Relaxed structures from a DFT study of an adlayer of NH2 on N/Ti-terminated TiN(100)

They can include metastable forms and reference structures, such as a clean host or a free molecule. Learned potentials proposed many of the starting structures, and made any amorphous part.

A slab (H20N58Ti48), relaxed in rev-vdW-DF2 with the first 48 atoms held:
126
Lattice="10.7848 0 0 -4.148 9.9552 0 0 0 22.5" pbc="T T F"
N 0.01 0 6
Ti 2.084 0.415 6
N 4.158 0.83 6
Ti 6.232 1.244 6
N 8.306 1.659 6
Ti -0.405 2.074 6
N 1.669 2.489 6
Ti 3.743 2.904 6
N 5.817 3.318 6
Ti 7.891 3.733 6
N -0.82 4.148 6
Ti 1.254 4.563 6
N 3.328 4.978 6
Ti 5.402 5.392 6
N 7.476 5.807 6
Ti -1.234 6.222 6
N 0.84 6.637 6
Ti 2.914 7.052 6
N 4.988 7.466 6
Ti 7.062 7.881 6
N -1.649 8.296 6
Ti 0.425 8.711 6
N 2.499 9.126 6
Ti 4.573 9.54 6
Ti 0.01 0 8.115
N 2.084 0.415 8.115
Ti 4.158 0.83 8.115
N 6.232 1.244 8.115
Ti 8.306 1.659 8.115
N -0.405 2.074 8.115
Ti 1.669 2.489 8.115
N 3.743 2.904 8.115
Ti 5.817 3.318 8.115
N 7.891 3.733 8.115
Ti -0.82 4.148 8.115
N 1.254 4.563 8.115
Ti 3.328 4.978 8.115
N 5.402 5.392 8.115
Ti 7.476 5.807 8.115
N -1.234 6.222 8.115
Ti 0.84 6.637 8.115
N 2.914 7.052 8.115
Ti 4.988 7.466 8.115
N 7.062 7.881 8.115
Ti -1.649 8.296 8.115
N 0.425 8.711 8.115
Ti 2.499 9.126 8.115
N 4.573 9.54 8.115
Ti 2.06 0.443 10.227
N 4.156 0.818 10.247
Ti 6.247 1.24 10.242
Ti -0.42 2.032 10.215
N 1.668 2.503 10.245
Ti 3.775 2.874 10.221
Ti 7.858 3.703 10.215
N -0.813 4.157 10.242
Ti 1.298 4.575 10.216
Ti 5.438 5.381 10.227
N 7.49 5.812 10.245
Ti -1.24 6.267 10.216
Ti 2.914 7.056 10.235
N 4.978 7.46 10.247
Ti 7.022 7.899 10.221
Ti 0.429 8.713 10.235
Ti 4.563 9.552 10.242
N 10.782 0.002 10.288
N 8.302 1.653 10.275
N 5.824 3.307 10.288
N 3.353 4.97 10.289
N 0.842 6.641 10.264
N -1.665 8.316 10.289
N 2.493 9.117 10.262
N 2.054 0.504 12.238
N -0.417 2.125 12.241
N 3.75 2.83 12.238
N 7.943 3.741 12.242
Ti -0.81 4.162 12.184
N 5.496 5.399 12.238
N 6.991 7.859 12.238
N 6.22 1.216 12.252
N 1.275 4.565 12.326
N -1.24 6.241 12.326
N 2.932 7.026 12.334
N 0.394 8.718 12.334
N 4.551 9.519 12.252
Ti 3.397 4.935 12.388
Ti -1.715 8.344 12.388
Ti 4.153 0.827 12.501
Ti 1.658 2.518 12.501
Ti 7.508 5.808 12.501
Ti 4.988 7.461 12.501
Ti 2.488 9.11 12.498
Ti 0.826 6.617 12.568
Ti 0.011 0.004 12.671
Ti 8.301 1.653 12.719
Ti 5.819 3.321 12.671
N 4.469 4.226 14.148
N -2.782 9.061 14.148
N 9.609 0.867 14.242
N 7.072 2.558 14.242
N 2.562 9.22 14.449
N 4.109 0.799 14.464
N 1.565 2.688 14.474
N 7.7 5.787 14.473
N 0.827 6.617 14.504
N 4.978 7.41 14.464
H 3.952 3.575 14.747
H 4.865 4.982 14.716
H -3.184 8.333 14.747
H -2.236 9.716 14.716
H 10.115 1.582 14.776
H 7.538 3.299 14.777
H 9.212 0.177 14.887
H 6.587 1.925 14.887
H 1.456 3.6 14.924
H -2.202 6.04 14.923
H 3.568 1.5 14.976
H 4.156 7.13 15.005
H 5.833 7.18 14.976
H 1.342 7.389 14.95
H 3.398 8.947 14.97
H 0.018 9.888 15.005
H 1.988 9.886 14.97
H 1.44 1.95 15.17
H 7.068 5.388 15.17
H 0.409 5.995 15.196

A slab (H24N60Ti48), relaxed in rev-vdW-DF2 with the first 48 atoms held:
132
Lattice="10.7848 0 0 -4.148 9.9552 0 0 0 22.5" pbc="T T F"
N 0.01 0 6
Ti 2.084 0.415 6
N 4.158 0.83 6
Ti 6.232 1.244 6
N 8.306 1.659 6
Ti -0.405 2.074 6
N 1.669 2.489 6
Ti 3.743 2.904 6
N 5.817 3.318 6
Ti 7.891 3.733 6
N -0.82 4.148 6
Ti 1.254 4.563 6
N 3.328 4.978 6
Ti 5.402 5.392 6
N 7.476 5.807 6
Ti -1.234 6.222 6
N 0.84 6.637 6
Ti 2.914 7.052 6
N 4.988 7.466 6
Ti 7.062 7.881 6
N -1.649 8.296 6
Ti 0.425 8.711 6
N 2.499 9.126 6
Ti 4.573 9.54 6
Ti 0.01 0 8.115
N 2.084 0.415 8.115
Ti 4.158 0.83 8.115
N 6.232 1.244 8.115
Ti 8.306 1.659 8.115
N -0.405 2.074 8.115
Ti 1.669 2.489 8.115
N 3.743 2.904 8.115
Ti 5.817 3.318 8.115
N 7.891 3.733 8.115
Ti -0.82 4.148 8.115
N 1.254 4.563 8.115
Ti 3.328 4.978 8.115
N 5.402 5.392 8.115
Ti 7.476 5.807 8.115
N -1.234 6.222 8.115
Ti 0.84 6.637 8.115
N 2.914 7.052 8.115
Ti 4.988 7.466 8.115
N 7.062 7.881 8.115
Ti -1.649 8.296 8.115
N 0.425 8.711 8.115
Ti 2.499 9.126 8.115
N 4.573 9.54 8.115
Ti 2.085 0.426 10.234
Ti 6.223 1.239 10.234
N 8.306 1.659 10.244
Ti -0.396 2.08 10.233
Ti 3.742 2.893 10.234
Ti 7.893 3.744 10.234
Ti 1.245 4.557 10.234
N 3.328 4.978 10.244
Ti 5.412 5.398 10.234
Ti -1.236 6.212 10.234
Ti 2.915 7.063 10.234
Ti 7.053 7.876 10.234
N -1.649 8.296 10.244
Ti 0.434 8.717 10.234
Ti 4.571 9.53 10.234
N 0.01 0 10.251
N 4.157 0.828 10.289
N 1.671 2.491 10.289
N 5.817 3.319 10.251
N -0.821 4.146 10.289
N 7.478 5.809 10.289
N 0.839 6.637 10.251
N 4.986 7.465 10.289
N 2.5 9.128 10.289
N 2.058 0.396 12.252
N 6.239 1.276 12.252
N -0.412 2.043 12.251
N 3.77 2.923 12.252
N 7.865 3.715 12.252
N 1.262 4.595 12.252
N 5.395 5.361 12.252
N -1.208 6.242 12.252
N 2.887 7.033 12.252
N 7.069 7.913 12.252
N 0.417 8.679 12.252
N 4.599 9.56 12.252
Ti 0.008 0.002 12.486
Ti 8.303 1.662 12.471
Ti 5.815 3.32 12.486
Ti 3.326 4.98 12.472
Ti 0.837 6.639 12.486
Ti -1.652 8.298 12.472
Ti 4.164 0.829 12.672
Ti 1.672 2.485 12.671
Ti -0.814 4.148 12.672
Ti 7.479 5.803 12.672
Ti 4.994 7.466 12.671
Ti 2.502 9.121 12.672
N 2.922 1.657 14.23
N 0.431 3.312 14.23
N -2.057 4.975 14.23
N 6.237 6.631 14.229
N 3.752 8.293 14.23
N 1.261 9.949 14.23
N 8.31 1.658 14.411
N 3.331 4.976 14.412
N -1.646 8.295 14.412
N 0.006 0.005 14.484
N 5.814 3.322 14.485
N 0.835 6.641 14.485
H 5.953 0.628 14.824
H 2.546 0.911 14.825
H 3.308 2.4 14.82
H -0.106 2.671 14.821
H 0.974 3.947 14.824
H 8.351 4.23 14.825
H -1.673 5.719 14.822
H 5.698 5.991 14.82
H 6.78 7.265 14.825
H 3.377 7.547 14.825
H 4.138 9.037 14.821
H 0.723 9.308 14.822
H 9.039 1.174 14.943
H 4.056 4.491 14.948
H -0.918 7.811 14.945
H 7.6 2.133 14.973
H 2.618 5.45 14.971
H -2.357 8.768 14.973
H 0.497 0.679 15.075
H 5.378 2.611 15.076
H 6.296 4 15.076
H 0.395 5.934 15.076
H 1.325 7.315 15.076
H 6.206 9.251 15.076

A slab (H24N60Ti48), relaxed in rev-vdW-DF2 with the first 48 atoms held:
132
Lattice="10.7848 0 0 -4.148 9.9552 0 0 0 22.5" pbc="T T F"
N 0.01 0 6
Ti 2.084 0.415 6
N 4.158 0.83 6
Ti 6.232 1.244 6
N 8.306 1.659 6
Ti -0.405 2.074 6
N 1.669 2.489 6
Ti 3.743 2.904 6
N 5.817 3.318 6
Ti 7.891 3.733 6
N -0.82 4.148 6
Ti 1.254 4.563 6
N 3.328 4.978 6
Ti 5.402 5.392 6
N 7.476 5.807 6
Ti -1.234 6.222 6
N 0.84 6.637 6
Ti 2.914 7.052 6
N 4.988 7.466 6
Ti 7.062 7.881 6
N -1.649 8.296 6
Ti 0.425 8.711 6
N 2.499 9.126 6
Ti 4.573 9.54 6
Ti 0.01 0 8.115
N 2.084 0.415 8.115
Ti 4.158 0.83 8.115
N 6.232 1.244 8.115
Ti 8.306 1.659 8.115
N -0.405 2.074 8.115
Ti 1.669 2.489 8.115
N 3.743 2.904 8.115
Ti 5.817 3.318 8.115
N 7.891 3.733 8.115
Ti -0.82 4.148 8.115
N 1.254 4.563 8.115
Ti 3.328 4.978 8.115
N 5.402 5.392 8.115
Ti 7.476 5.807 8.115
N -1.234 6.222 8.115
Ti 0.84 6.637 8.115
N 2.914 7.052 8.115
Ti 4.988 7.466 8.115
N 7.062 7.881 8.115
Ti -1.649 8.296 8.115
N 0.425 8.711 8.115
Ti 2.499 9.126 8.115
N 4.573 9.54 8.115
Ti 2.079 0.414 10.247
Ti 6.227 1.257 10.228
Ti -0.406 2.073 10.244
Ti 7.882 3.739 10.226
N -0.823 4.147 10.241
Ti 1.283 4.534 10.229
N 3.326 4.979 10.233
Ti -1.241 6.217 10.209
Ti 2.95 7.047 10.229
Ti 7.051 7.873 10.242
N -1.644 8.291 10.248
Ti 0.435 8.725 10.208
N 2.5 9.134 10.248
Ti 4.576 9.553 10.243
N 0.011 0 10.3
N 4.156 0.83 10.259
N 8.3 1.666 10.257
N 1.667 2.476 10.278
Ti 3.725 2.912 10.265
N 5.806 3.323 10.252
Ti 5.377 5.385 10.262
N 7.472 5.805 10.255
N 0.849 6.633 10.252
N 4.995 7.471 10.286
N 1.238 4.519 12.218
N 2.935 7.102 12.227
N 2.12 0.382 12.273
N 6.218 1.269 12.306
N -0.44 2.102 12.268
N 3.734 2.881 12.259
N 7.869 3.746 12.289
N 5.398 5.372 12.273
N -1.208 6.217 12.299
Ti 0.838 6.663 12.342
N 7.096 7.844 12.259
N 0.452 8.694 12.291
N 4.539 9.583 12.259
Ti 4.171 0.809 12.486
Ti 8.274 1.683 12.51
Ti 5.779 3.358 12.506
Ti -0.801 4.154 12.48
Ti 7.489 5.794 12.508
Ti -1.64 8.264 12.503
Ti 2.498 9.122 12.503
Ti 0 0.017 12.661
Ti 1.692 2.481 12.704
Ti 5.002 7.482 12.681
Ti 3.151 5.104 12.99
N 0.83 1.221 14.234
N 1.532 6.108 14.188
N 5.835 8.748 14.211
N 2.541 3.566 14.339
N 4.319 6.298 14.333
N -0.742 4.166 14.444
N 4.143 0.82 14.468
N 8.282 1.674 14.476
N 5.734 3.326 14.468
N 7.413 5.813 14.459
N -1.568 8.227 14.46
N 2.55 9.088 14.46
H 3.35 3.062 14.711
H 0.93 5.419 14.657
H 5.225 5.968 14.694
H 1.454 0.658 14.822
H 0.182 1.73 14.843
H 5.322 2.437 14.793
H -1.233 3.336 14.806
H -1.229 4.981 14.836
H 6.575 8.347 14.797
H -0.991 9.002 14.815
H 5.102 9.143 14.808
H 4.939 0.366 14.929
H 7.563 2.271 14.912
H 1.909 6.774 14.862
H 3.011 9.911 14.874
H 7.29 4.94 14.978
H 3.879 6.888 15.045
H -1.323 7.369 14.961
H 1.887 3.774 15.098
H 5.411 4.082 15.074
H 7.65 6.591 15.076
H 1.908 8.649 15.12
H 3.445 1.111 15.152
H 8.911 1.274 15.172

A slab (H24N60Ti48), relaxed in rev-vdW-DF2 with the first 48 atoms held:
132
Lattice="10.7848 0 0 -4.148 9.9552 0 0 0 22.5" pbc="T T F"
N 0.01 0 6
Ti 2.084 0.415 6
N 4.158 0.83 6
Ti 6.232 1.244 6
N 8.306 1.659 6
Ti -0.405 2.074 6
N 1.669 2.489 6
Ti 3.743 2.904 6
N 5.817 3.318 6
Ti 7.891 3.733 6
N -0.82 4.148 6
Ti 1.254 4.563 6
N 3.328 4.978 6
Ti 5.402 5.392 6
N 7.476 5.807 6
Ti -1.234 6.222 6
N 0.84 6.637 6
Ti 2.914 7.052 6
N 4.988 7.466 6
Ti 7.062 7.881 6
N -1.649 8.296 6
Ti 0.425 8.711 6
N 2.499 9.126 6
Ti 4.573 9.54 6
Ti 0.01 0 8.115
N 2.084 0.415 8.115
Ti 4.158 0.83 8.115
N 6.232 1.244 8.115
Ti 8.306 1.659 8.115
N -0.405 2.074 8.115
Ti 1.669 2.489 8.115
N 3.743 2.904 8.115
Ti 5.817 3.318 8.115
N 7.891 3.733 8.115
Ti -0.82 4.148 8.115
N 1.254 4.563 8.115
Ti 3.328 4.978 8.115
N 5.402 5.392 8.115
Ti 7.476 5.807 8.115
N -1.234 6.222 8.115
Ti 0.84 6.637 8.115
N 2.914 7.052 8.115
Ti 4.988 7.466 8.115
N 7.062 7.881 8.115
Ti -1.649 8.296 8.115
N 0.425 8.711 8.115
Ti 2.499 9.126 8.115
N 4.573 9.54 8.115
N 4.159 0.842 10.243
Ti 6.247 1.244 10.222
Ti 3.74 2.903 10.239
Ti 7.897 3.72 10.222
N -0.82 4.14 10.25
Ti 1.255 4.549 10.23
Ti 5.402 5.395 10.24
N 7.465 5.801 10.243
Ti -1.272 6.217 10.199
Ti 2.926 7.056 10.23
Ti 0.415 8.748 10.199
N 2.506 9.129 10.25
N -4.128 9.949 10.246
Ti 2.065 0.423 10.265
N 8.316 1.653 10.257
Ti -0.391 2.047 10.263
N 1.67 2.495 10.293
N 5.822 3.315 10.251
N 3.324 4.981 10.296
N 0.831 6.643 10.261
N 4.982 7.464 10.293
Ti 7.046 7.895 10.266
N -1.652 8.298 10.281
Ti 4.603 9.538 10.263
N -1.291 6.182 12.205
N 0.441 8.779 12.205
N 2.136 0.454 12.259
N 6.251 1.24 12.3
N -0.413 2.07 12.265
N 3.773 2.882 12.251
N 7.903 3.718 12.3
N 1.208 4.616 12.283
N 5.434 5.373 12.251
Ti 0.816 6.653 12.347
N 2.847 7.074 12.283
N 7.045 7.818 12.259
N 4.574 9.55 12.264
Ti 4.157 0.847 12.499
Ti 8.353 1.629 12.51
Ti 5.841 3.302 12.493
Ti -0.839 4.165 12.48
Ti 7.461 5.802 12.5
Ti 2.476 9.138 12.48
Ti 3.317 4.985 12.649
Ti -1.512 8.206 12.595
Ti 1.662 2.506 12.691
Ti 4.969 7.465 12.691
Ti -3.956 9.833 12.989
N -0.122 7.278 14.12
N 2.553 3.746 14.224
N 4.166 6.166 14.224
N 0.765 1.443 14.34
N 5.603 8.703 14.34
N -2.501 8.859 14.253
N 5.779 3.344 14.443
N 4.101 0.792 14.463
N 8.333 1.641 14.475
N -0.789 4.186 14.452
N 7.489 5.875 14.464
N 2.477 9.083 14.453
H 0.042 2.108 14.637
H 4.711 9.117 14.634
H 3.361 3.378 14.74
H 4.814 5.56 14.74
H -0.658 6.622 14.695
H 0.279 8.025 14.695
H -2.781 8.021 14.775
H -1.839 9.426 14.794
H 4.859 0.263 14.913
H 7.561 2.155 14.916
H -1.401 3.503 14.917
H 1.91 4.184 14.89
H 8.27 5.38 14.913
H 3.513 6.591 14.889
H 2.87 9.911 14.918
H 5.382 2.573 14.987
H 6.339 4.005 14.987
H 3.518 1.275 15.146
H -0.098 4.562 15.101
H 6.814 6.216 15.149
H 2.395 8.3 15.101
H 1.339 1.214 15.155
H 8.964 1.223 15.159
H 6.033 8.262 15.157

A slab (H24N60Ti48), relaxed in rev-vdW-DF2 with the first 48 atoms held:
132
Lattice="10.7848 0 0 -4.148 9.9552 0 0 0 22.5" pbc="T T F"
N 0.01 0 6
Ti 2.084 0.415 6
N 4.158 0.83 6
Ti 6.232 1.244 6
N 8.306 1.659 6
Ti -0.405 2.074 6
N 1.669 2.489 6
Ti 3.743 2.904 6
N 5.817 3.318 6
Ti 7.891 3.733 6
N -0.82 4.148 6
Ti 1.254 4.563 6
N 3.328 4.978 6
Ti 5.402 5.392 6
N 7.476 5.807 6
Ti -1.234 6.222 6
N 0.84 6.637 6
Ti 2.914 7.052 6
N 4.988 7.466 6
Ti 7.062 7.881 6
N -1.649 8.296 6
Ti 0.425 8.711 6
N 2.499 9.126 6
Ti 4.573 9.54 6
Ti 0.01 0 8.115
N 2.084 0.415 8.115
Ti 4.158 0.83 8.115
N 6.232 1.244 8.115
Ti 8.306 1.659 8.115
N -0.405 2.074 8.115
Ti 1.669 2.489 8.115
N 3.743 2.904 8.115
Ti 5.817 3.318 8.115
N 7.891 3.733 8.115
Ti -0.82 4.148 8.115
N 1.254 4.563 8.115
Ti 3.328 4.978 8.115
N 5.402 5.392 8.115
Ti 7.476 5.807 8.115
N -1.234 6.222 8.115
Ti 0.84 6.637 8.115
N 2.914 7.052 8.115
Ti 4.988 7.466 8.115
N 7.062 7.881 8.115
Ti -1.649 8.296 8.115
N 0.425 8.711 8.115
Ti 2.499 9.126 8.115
N 4.573 9.54 8.115
Ti 2.077 0.414 10.23
Ti 6.225 1.243 10.23
Ti -0.411 2.073 10.23
Ti 3.736 2.902 10.23
Ti 7.885 3.732 10.23
Ti 1.248 4.562 10.23
Ti 5.396 5.391 10.23
Ti -1.241 6.221 10.23
Ti 2.907 7.051 10.23
Ti 7.055 7.88 10.23
Ti 0.418 8.71 10.23
Ti 4.566 9.54 10.23
N 0.006 -0.001 10.251
N 4.154 0.829 10.251
N 8.302 1.659 10.251
N 1.665 2.488 10.251
N 5.813 3.318 10.251
N -0.823 4.148 10.251
N 3.325 4.977 10.251
N 7.473 5.807 10.251
N 0.836 6.636 10.251
N 4.984 7.466 10.252
N -1.653 8.296 10.252
N 2.495 9.125 10.251
N 2.083 0.415 12.29
N 6.231 1.244 12.29
N -0.405 2.074 12.29
N 3.742 2.904 12.29
N 7.891 3.733 12.29
N 1.254 4.563 12.29
N 5.402 5.392 12.29
N -1.235 6.222 12.29
N 2.913 7.052 12.29
N 7.061 7.881 12.29
N 0.424 8.711 12.29
N 4.572 9.541 12.29
Ti 4.139 0.826 12.533
Ti 8.287 1.656 12.533
Ti 1.65 2.486 12.533
Ti 5.798 3.315 12.533
Ti -0.838 4.145 12.533
Ti 3.31 4.974 12.533
Ti 7.457 5.804 12.533
Ti 0.821 6.634 12.533
Ti 4.969 7.463 12.533
Ti -1.668 8.293 12.533
Ti 2.48 9.123 12.533
Ti 6.628 9.952 12.533
N 0.088 0.018 14.46
N 4.236 0.848 14.46
N 8.384 1.677 14.46
N 1.748 2.506 14.46
N 5.895 3.336 14.46
N -0.742 4.166 14.46
N 3.406 4.996 14.46
N 7.555 5.825 14.46
N 0.918 6.655 14.46
N 5.066 7.484 14.46
N -1.571 8.313 14.46
N 2.577 9.143 14.46
H 4.821 0.111 14.879
H 6.985 0.092 14.878
H 0.354 0.922 14.876
H 8.976 0.944 14.876
H 2.342 1.776 14.876
H 4.5 1.752 14.876
H 6.486 2.603 14.878
H 8.64 2.582 14.879
H -0.159 3.428 14.881
H 1.997 3.412 14.881
H 6.147 4.241 14.881
H 3.986 4.257 14.881
H -0.481 5.07 14.878
H 8.139 5.088 14.878
H 1.51 5.921 14.876
H 3.672 5.899 14.876
H 7.818 6.73 14.876
H 5.661 6.753 14.876
H -0.981 7.581 14.878
H 1.174 7.56 14.879
H 3.159 8.406 14.881
H 5.315 8.389 14.882
H -3.48 9.234 14.881
H -1.32 9.219 14.881

A slab (H26N61Ti48), relaxed in rev-vdW-DF2 with the first 48 atoms held:
135
Lattice="10.7848 0 0 -4.148 9.9552 0 0 0 22.5" pbc="T T F"
N 0.01 0 6
Ti 2.084 0.415 6
N 4.158 0.83 6
Ti 6.232 1.244 6
N 8.306 1.659 6
Ti -0.405 2.074 6
N 1.669 2.489 6
Ti 3.743 2.904 6
N 5.817 3.318 6
Ti 7.891 3.733 6
N -0.82 4.148 6
Ti 1.254 4.563 6
N 3.328 4.978 6
Ti 5.402 5.392 6
N 7.476 5.807 6
Ti -1.234 6.222 6
N 0.84 6.637 6
Ti 2.914 7.052 6
N 4.988 7.466 6
Ti 7.062 7.881 6
N -1.649 8.296 6
Ti 0.425 8.711 6
N 2.499 9.126 6
Ti 4.573 9.54 6
Ti 0.01 0 8.115
N 2.084 0.415 8.115
Ti 4.158 0.83 8.115
N 6.232 1.244 8.115
Ti 8.306 1.659 8.115
N -0.405 2.074 8.115
Ti 1.669 2.489 8.115
N 3.743 2.904 8.115
Ti 5.817 3.318 8.115
N 7.891 3.733 8.115
Ti -0.82 4.148 8.115
N 1.254 4.563 8.115
Ti 3.328 4.978 8.115
N 5.402 5.392 8.115
Ti 7.476 5.807 8.115
N -1.234 6.222 8.115
Ti 0.84 6.637 8.115
N 2.914 7.052 8.115
Ti 4.988 7.466 8.115
N 7.062 7.881 8.115
Ti -1.649 8.296 8.115
N 0.425 8.711 8.115
Ti 2.499 9.126 8.115
N 4.573 9.54 8.115
Ti 6.233 1.246 10.223
N 5.816 3.318 10.248
Ti 7.893 3.731 10.222
N -0.819 4.139 10.25
N 7.468 5.803 10.247
Ti -1.239 6.222 10.209
Ti 0.429 8.711 10.216
N -4.127 9.947 10.245
Ti 2.073 0.424 10.261
N 4.158 0.836 10.251
N 8.31 1.656 10.251
Ti -0.39 2.046 10.258
N 1.669 2.492 10.279
Ti 3.728 2.922 10.256
Ti 1.26 4.559 10.261
N 3.318 4.983 10.253
Ti 5.38 5.395 10.254
N 0.84 6.636 10.281
Ti 2.923 7.044 10.259
N 4.987 7.467 10.277
Ti 7.048 7.887 10.259
N -1.652 8.298 10.282
N 2.506 9.128 10.253
Ti 4.601 9.54 10.256
N 5.417 5.371 12.25
N -1.263 6.181 12.215
N 0.453 8.746 12.231
N 2.13 0.466 12.26
N 6.236 1.248 12.287
N -0.425 2.061 12.253
N 3.764 2.895 12.256
N 7.895 3.728 12.296
N 1.196 4.536 12.277
N 2.929 7.113 12.261
N 7.04 7.818 12.261
N 4.571 9.568 12.261
Ti 4.165 0.83 12.489
Ti 8.326 1.646 12.488
Ti 5.806 3.318 12.488
Ti -0.833 4.152 12.47
Ti 7.475 5.791 12.489
Ti 2.495 9.139 12.479
Ti 0.773 6.68 12.6
Ti -1.604 8.249 12.587
Ti 1.681 2.495 12.713
Ti 5.004 7.468 12.704
Ti 3.218 5.079 12.945
Ti -4.025 9.892 12.976
N -0.431 7.446 14.147
N 1.838 6.059 14.245
N -2.598 8.959 14.238
N 0.692 1.476 14.338
N 2.652 3.532 14.324
N 4.454 6.177 14.317
N 5.569 8.763 14.339
N 5.825 3.313 14.438
N 4.097 0.766 14.464
N 8.312 1.654 14.46
N -0.833 4.167 14.459
N 7.523 5.845 14.459
N 2.509 9.145 14.463
H -0.042 2.147 14.588
H 3.529 3.085 14.605
H 5.244 5.584 14.588
H 4.638 9.103 14.611
H -0.915 6.736 14.706
H 2.239 6.867 14.72
H -1.908 9.531 14.734
H 7.056 0.07 14.825
H 9.289 3.469 14.828
H -2.852 8.152 14.813
H -0.036 8.172 14.752
H 4.916 0.334 14.905
H 7.55 2.187 14.896
H 8.318 5.337 14.874
H 1.293 5.534 14.929
H 5.431 2.561 15.007
H 6.365 4 14.973
H 8.928 1.21 15.142
H -0.091 4.309 15.143
H 1.213 1.236 15.184
H 3.484 1.193 15.158
H 2.128 3.762 15.172
H 7.018 6.382 15.163
H 4.06 6.594 15.165
H 6.003 8.348 15.167
H 2.074 8.618 15.221

A slab (H26N61Ti48), relaxed in rev-vdW-DF2 with the first 48 atoms held:
135
Lattice="10.7848 0 0 -4.148 9.9552 0 0 0 22.5" pbc="T T F"
N 0.01 0 6
Ti 2.084 0.415 6
N 4.158 0.83 6
Ti 6.232 1.244 6
N 8.306 1.659 6
Ti -0.405 2.074 6
N 1.669 2.489 6
Ti 3.743 2.904 6
N 5.817 3.318 6
Ti 7.891 3.733 6
N -0.82 4.148 6
Ti 1.254 4.563 6
N 3.328 4.978 6
Ti 5.402 5.392 6
N 7.476 5.807 6
Ti -1.234 6.222 6
N 0.84 6.637 6
Ti 2.914 7.052 6
N 4.988 7.466 6
Ti 7.062 7.881 6
N -1.649 8.296 6
Ti 0.425 8.711 6
N 2.499 9.126 6
Ti 4.573 9.54 6
Ti 0.01 0 8.115
N 2.084 0.415 8.115
Ti 4.158 0.83 8.115
N 6.232 1.244 8.115
Ti 8.306 1.659 8.115
N -0.405 2.074 8.115
Ti 1.669 2.489 8.115
N 3.743 2.904 8.115
Ti 5.817 3.318 8.115
N 7.891 3.733 8.115
Ti -0.82 4.148 8.115
N 1.254 4.563 8.115
Ti 3.328 4.978 8.115
N 5.402 5.392 8.115
Ti 7.476 5.807 8.115
N -1.234 6.222 8.115
Ti 0.84 6.637 8.115
N 2.914 7.052 8.115
Ti 4.988 7.466 8.115
N 7.062 7.881 8.115
Ti -1.649 8.296 8.115
N 0.425 8.711 8.115
Ti 2.499 9.126 8.115
N 4.573 9.54 8.115
N 4.16 0.836 10.248
Ti 6.222 1.241 10.207
N 8.313 1.653 10.241
Ti 3.73 2.927 10.246
Ti 7.895 3.739 10.212
N -0.817 4.14 10.248
Ti 5.376 5.389 10.246
N 7.468 5.798 10.248
Ti -1.24 6.226 10.222
Ti 0.421 8.702 10.219
N 2.504 9.126 10.243
Ti 4.616 9.521 10.247
N -4.124 9.945 10.193
Ti 2.075 0.419 10.299
Ti -0.362 2.04 10.259
N 1.679 2.493 10.284
N 5.816 3.316 10.252
Ti 1.257 4.563 10.267
N 3.316 4.985 10.254
N 0.833 6.638 10.287
Ti 2.917 7.042 10.253
N 4.99 7.459 10.28
Ti 7.055 7.889 10.288
N -1.662 8.304 10.293
N 5.402 5.351 12.248
N -1.279 6.197 12.223
N 0.438 8.74 12.228
N 4.552 9.545 12.246
N 2.175 0.479 12.284
N 6.254 1.246 12.3
Ti 8.281 1.656 12.325
N -0.399 2.084 12.252
N 3.777 2.91 12.252
N 7.901 3.705 12.307
N 1.195 4.535 12.282
N 2.932 7.129 12.26
N 7.047 7.771 12.28
Ti 2.514 9.132 12.436
Ti 4.189 0.809 12.482
Ti 5.803 3.316 12.486
Ti -0.813 4.125 12.46
Ti 7.487 5.767 12.478
Ti 0.705 6.722 12.623
Ti -1.727 8.323 12.617
Ti 1.749 2.52 12.692
Ti 5.01 7.437 12.67
Ti 3.224 5.104 12.935
Ti 10.561 0.195 13.44
N 1.826 6.13 14.245
N -0.539 7.521 14.168
N 8.893 1.343 14.3
N 2.719 3.6 14.321
N 4.441 6.13 14.31
N -2.774 9.048 14.323
N 0.815 1.673 14.447
N 5.405 8.635 14.424
N 4.051 0.744 14.474
N 5.931 3.236 14.475
N -0.812 4.16 14.463
N 7.475 5.752 14.465
N 2.511 9.166 14.472
H 3.513 3.007 14.582
H 5.355 5.731 14.552
H 9.188 2.244 14.709
H 0.208 2.456 14.732
H -0.998 6.805 14.741
H 2.242 6.948 14.698
H 4.41 8.798 14.687
H 6.671 0.187 14.781
H -1.667 4.637 14.793
H 7.093 4.868 14.838
H -0.182 8.284 14.757
H 6.676 2.694 14.921
H -3.061 8.243 14.881
H 1.685 8.776 14.935
H -2.063 9.538 14.872
H 8.413 0.788 15.008
H 3.23 1.089 14.973
H 4.866 1.142 14.951
H 1.31 5.616 14.961
H -0.044 4.439 15.076
H 4.039 6.558 15.148
H 5.305 3.614 15.188
H 2.198 3.828 15.172
H 7.55 6.44 15.214
H 5.846 8.118 15.188
H 1.382 1.421 15.259
